Relaxed structures: R-3m B6O(0001) on P63/mmc MoTe2(0001)

3 cells of B6O(0001) on 7 of MoTe2(0001), with [1-100] along [5-4-10]; the film is strained by +0.8% and +0.8% in the plane and +0.0% along its normal. The learned potential PET-MAD placed the film on the substrate, for up to three pairs of terminations. DFT then relaxed up to 6 Å on each side of the interface, with the rest of the substrate held and the rest of the film rigid, and the same atoms of each slab alone.

The interface (144 B, 28 Mo, 24 O and 56 Te atoms), relaxed in r2SCAN+rVV10:
252
Lattice="-1.7729 9.2123 0 -7.0916 -6.1415 0 0 0 56" pbc="T T F"
Te -7.097 -2.047 7.088
Te -3.551 -2.047 7.088
Te -5.324 1.024 7.088
Te -1.778 1.024 7.088
Te -7.097 4.094 7.088
Te -3.551 4.094 7.088
Te -1.778 7.165 7.088
Mo -7.099 -4.094 8.877
Mo -5.326 -1.023 8.877
Mo -1.78 -1.023 8.877
Mo -7.099 2.048 8.877
Mo -3.553 2.048 8.877
Mo -5.326 5.119 8.877
Mo -1.78 5.119 8.877
Te -7.098 -2.047 10.671
Te -3.552 -2.047 10.671
Te -5.325 1.023 10.671
Te -1.779 1.023 10.671
Te -7.098 4.094 10.671
Te -3.552 4.094 10.671
Te -1.779 7.165 10.671
Te -7.092 -4.094 14.149
Te -5.319 -1.024 14.149
Te -1.773 -1.024 14.149
Te -7.092 2.047 14.149
Te -3.546 2.047 14.149
Te -5.319 5.118 14.149
Te -1.773 5.118 14.149
Mo -7.092 -2.047 15.944
Mo -3.546 -2.047 15.944
Mo -5.319 1.024 15.944
Mo -1.773 1.024 15.944
Mo -7.092 4.094 15.944
Mo -3.546 4.094 15.944
Mo -1.773 7.165 15.944
Te -7.092 -4.094 17.739
Te -5.319 -1.024 17.739
Te -1.773 -1.024 17.739
Te -7.092 2.047 17.739
Te -3.546 2.047 17.739
Te -5.319 5.118 17.739
Te -1.773 5.118 17.739
Te -7.092 -2.047 21.268
Te -3.546 -2.047 21.268
Te -5.319 1.024 21.268
Te -1.773 1.024 21.268
Te -7.092 4.094 21.268
Te -3.546 4.094 21.268
Te -1.773 7.165 21.268
Mo -7.092 -4.094 23.064
Mo -5.319 -1.024 23.064
Mo -1.773 -1.024 23.064
Mo -7.092 2.047 23.064
Mo -3.546 2.047 23.064
Mo -5.319 5.118 23.064
Mo -1.773 5.118 23.064
Te -7.092 -2.047 24.859
Te -3.546 -2.047 24.859
Te -5.319 1.024 24.859
Te -1.773 1.024 24.859
Te -7.092 4.094 24.859
Te -3.546 4.094 24.859
Te -1.773 7.165 24.859
Te -5.338 5.116 28.22
Te -1.772 -1.069 28.348
Te -7.019 -4.137 28.389
Te -5.296 -1.034 28.39
Te -7.079 2.001 28.389
Te -3.554 2.137 28.473
Te -1.815 5.056 28.481
Mo -3.515 -2.189 30.088
Mo -1.731 0.969 30.123
Mo -6.911 4.053 30.107
Mo -7.028 -2.095 30.204
Mo -5.314 0.998 30.216
Mo -3.8 4.289 30.225
Mo -1.777 7.155 30.204
Te -7.015 -4.21 31.87
Te -1.812 -1.046 31.905
Te -3.464 2.072 31.876
Te -5.253 -1.106 31.983
Te -7.045 2.033 32.008
Te -1.779 5.101 31.98
Te -5.227 5.016 33.179
B -7.053 -3.765 34.429
B -3.821 1.717 34.427
B -3.09 7.922 34.44
B -6.514 -2.204 34.523
B -5.443 1.399 34.523
B -2.008 6.676 34.521
B -5.361 -3.489 34.565
B -4.907 3.054 34.564
B -3.704 6.313 34.565
O -4.056 -1.098 35.295
O -7.626 2.977 35.302
O -2.279 3.992 35.295
B -4.369 0.384 35.449
B -0.842 3.518 35.448
B -6.094 -4.782 35.502
B -2.678 -1.615 35.507
B -3.418 3.056 35.502
B -1.661 8.11 35.454
B -5.151 -2.075 35.556
B -6.232 2.519 35.559
B -2.58 5.428 35.556
B -6.724 -1.544 36.139
B -1.42 -0.527 36.085
B -5.904 0.892 36.139
B -3.105 1.423 36.079
B -0.574 1.902 36.081
B -1.332 6.523 36.138
B -4.859 -3.697 36.232
B -4.974 3.581 36.235
B -4.129 5.988 36.235
O -1.701 0.935 36.29
O -7.018 -0.091 36.385
O -5.244 5.028 36.509
B -6.251 -4.17 37.206
B -7.416 -2.823 37.192
B -5.66 -2.48 37.234
B -2.069 -1.784 37.209
B -4.452 0.929 37.194
B -5.626 2.279 37.236
B -3.868 2.612 37.207
B -2.674 6.07 37.234
B -2.091 7.762 37.197
B -6.035 -5.219 38.53
B -4.848 -1.791 38.548
B -3.084 -1.449 38.533
B -4.252 -0.105 38.528
B -8.387 2.31 38.53
B -6.63 2.636 38.548
B -3.067 3.323 38.531
B -1.319 3.663 38.528
B -2.481 5.021 38.546
O -7.016 -0.092 39.378
O -1.698 0.932 39.378
O -5.243 5.026 39.378
B -3.756 -2.728 39.594
B -5.609 -0.574 39.596
B -2.821 -0.042 39.594
B -0.291 0.45 39.596
B -7.301 1.366 39.594
B -1.983 2.39 39.594
B -6.367 4.053 39.594
B -3.837 4.544 39.596
B -1.048 5.076 39.594
B -6.142 -4.621 40.235
B -5.304 -2.184 40.24
B -2.512 -1.655 40.238
B -4.369 0.497 40.235
B -6.058 2.439 40.238
B -3.531 2.934 40.24
B -0.739 3.462 40.238
B -2.596 5.615 40.235
B -1.758 8.052 40.24
O -6.425 -3.162 40.455
O -4.652 1.956 40.455
O -2.879 7.074 40.455
B -6.81 -5.892 41.3
B -3.866 -2.128 41.299
B -5.037 -0.774 41.3
B -3.281 -0.441 41.298
B -7.412 1.967 41.299
B -2.094 2.99 41.299
B -6.827 3.653 41.298
B -3.264 4.344 41.3
B -1.508 4.677 41.298
B -3.665 -3.172 42.619
B -7.798 -0.767 42.619
B -6.041 -0.429 42.619
B -2.479 0.257 42.619
B -0.722 0.594 42.619
B -7.211 0.923 42.619
B -1.892 1.946 42.619
B -6.025 4.351 42.619
B -4.268 4.689 42.619
O -6.425 -3.162 43.464
O -4.652 1.956 43.464
O -2.88 7.074 43.464
B -5.019 -3.644 43.681
B -6.711 -1.704 43.68
B -1.392 -0.681 43.68
B -5.776 0.982 43.679
B -3.246 1.474 43.681
B -0.457 2.005 43.679
B -4.938 3.414 43.68
B -4.003 6.1 43.679
B -1.473 6.592 43.681
B -3.778 -2.574 44.321
B -5.467 -0.632 44.323
B -2.94 -0.137 44.326
B -0.148 0.392 44.323
B -7.324 1.521 44.321
B -2.005 2.544 44.321
B -6.486 3.958 44.326
B -3.694 4.486 44.323
B -1.167 4.981 44.326
O -4.061 -1.115 44.54
O -7.607 2.98 44.54
O -2.288 4.003 44.54
B -4.446 -3.845 45.385
B -6.821 -1.104 45.385
B -1.502 -0.08 45.385
B -7.992 0.249 45.385
B -6.236 0.582 45.383
B -2.673 1.273 45.385
B -0.917 1.606 45.383
B -5.048 4.014 45.385
B -4.463 5.7 45.383
B -7.2 -3.832 46.685
B -5.458 -3.496 46.685
B -6.621 -2.156 46.685
B -5.428 1.286 46.685
B -3.686 1.622 46.685
B -4.848 2.962 46.685
B -3.655 6.404 46.685
B -1.913 6.74 46.685
B -3.075 8.08 46.685
O -4.063 -1.114 47.441
O -7.608 2.981 47.441
O -2.29 4.004 47.441
B -6.113 -4.796 47.721
B -5.171 -2.071 47.719
B -2.679 -1.594 47.717
B -4.34 0.322 47.721
B -6.225 2.501 47.717
B -3.398 3.046 47.719
B -0.906 3.524 47.717
B -2.567 5.44 47.721
B -1.625 8.165 47.719
B -4.856 -3.706 48.377
B -6.741 -1.529 48.374
B -1.423 -0.506 48.374
B -5.912 0.867 48.378
B -3.084 1.412 48.377
B -0.593 1.891 48.378
B -4.968 3.589 48.374
B -4.139 5.985 48.378
B -1.311 6.53 48.377
O -7.018 -0.091 48.58
O -1.699 0.933 48.58
O -5.245 5.027 48.58
B -6.249 -4.085 49.33
B -7.317 -2.853 49.328
B -5.715 -2.546 49.328
B -4.476 1.033 49.33
B -5.544 2.265 49.328
B -3.942 2.572 49.328
B -2.703 6.151 49.33
B -3.771 7.383 49.328
B -2.169 7.69 49.328

The strained slab of R-3m B6O(0001) alone (144 B and 24 O atoms), relaxed in r2SCAN+rVV10:
168
Lattice="-1.7729 9.2123 0 -7.0916 -6.1415 0 0 0 28" pbc="T T F"
B -7.102 -3.799 6.58
B -5.47 -3.482 6.581
B -6.557 -2.224 6.58
B -5.33 1.319 6.58
B -3.697 1.636 6.582
B -4.784 2.894 6.581
B -3.557 6.437 6.58
B -1.924 6.754 6.582
B -3.011 8.012 6.581
O -4.011 -1.122 7.343
O -7.558 2.973 7.343
O -2.239 3.996 7.343
B -6.063 -4.79 7.547
B -5.128 -2.088 7.548
B -2.616 -1.605 7.546
B -4.29 0.328 7.547
B -6.163 2.489 7.546
B -3.355 3.03 7.548
B -0.844 3.513 7.546
B -2.518 5.446 7.547
B -1.582 8.148 7.548
B -4.811 -3.71 8.198
B -6.688 -1.544 8.199
B -1.369 -0.52 8.199
B -5.853 0.866 8.198
B -3.038 1.408 8.199
B -0.534 1.889 8.198
B -4.915 3.574 8.199
B -4.08 5.984 8.198
B -1.266 6.525 8.199
O -6.967 -0.098 8.453
O -1.648 0.926 8.453
O -5.194 5.02 8.453
B -6.18 -4.18 9.256
B -7.347 -2.833 9.256
B -5.598 -2.495 9.257
B -4.407 0.938 9.256
B -5.574 2.285 9.256
B -3.825 2.623 9.257
B -2.635 6.056 9.256
B -3.801 7.403 9.256
B -2.052 7.741 9.257
B -4.791 -1.797 10.577
B -3.035 -1.461 10.576
B -4.204 -0.108 10.576
B -8.337 2.298 10.577
B -6.581 2.633 10.576
B -3.018 3.321 10.577
B -1.263 3.657 10.576
B -7.75 3.986 10.576
B -2.431 5.01 10.576
O -6.965 -0.098 11.419
O -1.646 0.925 11.419
O -5.192 5.02 11.419
B -3.704 -2.735 11.635
B -5.558 -0.58 11.636
B -2.769 -0.049 11.635
B -0.239 0.443 11.636
B -7.25 1.36 11.635
B -1.931 2.383 11.635
B -6.315 4.046 11.635
B -3.785 4.538 11.636
B -0.996 5.069 11.635
B -6.09 -4.628 12.276
B -5.252 -2.191 12.281
B -2.46 -1.662 12.278
B -4.318 0.49 12.276
B -6.006 2.432 12.278
B -3.479 2.927 12.281
B -0.688 3.456 12.278
B -2.545 5.608 12.276
B -1.706 8.045 12.281
O -6.373 -3.169 12.496
O -4.6 1.949 12.496
O -2.827 7.067 12.496
B -3.815 -2.134 13.34
B -4.985 -0.781 13.34
B -3.229 -0.448 13.339
B -7.361 1.96 13.34
B -2.042 2.983 13.34
B -8.531 3.313 13.34
B -6.775 3.646 13.339
B -3.212 4.337 13.34
B -1.456 4.67 13.339
B -7.747 -0.774 14.659
B -5.989 -0.436 14.66
B -2.428 0.25 14.659
B -0.67 0.588 14.66
B -7.159 0.916 14.66
B -1.841 1.94 14.66
B -5.974 4.344 14.659
B -4.216 4.682 14.66
B -5.386 6.034 14.66
O -6.374 -3.169 15.504
O -4.601 1.949 15.504
O -2.828 7.067 15.504
B -4.967 -3.651 15.722
B -6.659 -1.711 15.72
B -1.34 -0.688 15.72
B -5.724 0.975 15.72
B -3.194 1.467 15.722
B -0.405 1.998 15.72
B -4.886 3.407 15.72
B -3.951 6.093 15.72
B -1.421 6.585 15.722
B -3.727 -2.581 16.361
B -5.415 -0.639 16.364
B -2.888 -0.144 16.366
B -0.097 0.385 16.364
B -7.272 1.514 16.361
B -1.954 2.538 16.361
B -6.434 3.951 16.366
B -3.642 4.479 16.364
B -1.115 4.974 16.366
O -4.009 -1.122 16.581
O -7.555 2.973 16.581
O -2.236 3.996 16.581
B -6.77 -1.111 17.425
B -1.451 -0.087 17.425
B -7.94 0.243 17.426
B -6.184 0.576 17.424
B -2.621 1.266 17.426
B -0.865 1.599 17.424
B -4.997 4.007 17.425
B -6.167 5.361 17.426
B -4.411 5.694 17.424
B -7.149 -3.839 18.726
B -5.407 -3.503 18.726
B -6.569 -2.163 18.726
B -5.376 1.279 18.726
B -3.634 1.615 18.726
B -4.796 2.955 18.726
B -3.603 6.397 18.726
B -1.861 6.733 18.726
B -3.023 8.073 18.726
O -4.011 -1.12 19.482
O -7.557 2.974 19.482
O -2.238 3.997 19.482
B -6.061 -4.803 19.761
B -5.119 -2.078 19.76
B -2.627 -1.6 19.757
B -4.288 0.315 19.761
B -6.173 2.494 19.757
B -3.346 3.04 19.76
B -0.854 3.518 19.757
B -2.515 5.433 19.761
B -1.573 8.158 19.76
B -4.805 -3.713 20.418
B -6.69 -1.536 20.414
B -1.371 -0.512 20.414
B -5.86 0.86 20.419
B -3.032 1.405 20.418
B -0.541 1.884 20.419
B -4.917 3.582 20.414
B -4.087 5.978 20.419
B -1.259 6.523 20.418
O -6.966 -0.097 20.621
O -1.647 0.926 20.621
O -5.193 5.021 20.621
B -6.197 -4.092 21.371
B -7.265 -2.86 21.368
B -5.663 -2.552 21.369
B -4.425 1.026 21.371
B -5.492 2.258 21.368
B -3.89 2.566 21.369
B -2.652 6.144 21.371
B -3.72 7.376 21.368
B -2.118 7.683 21.369
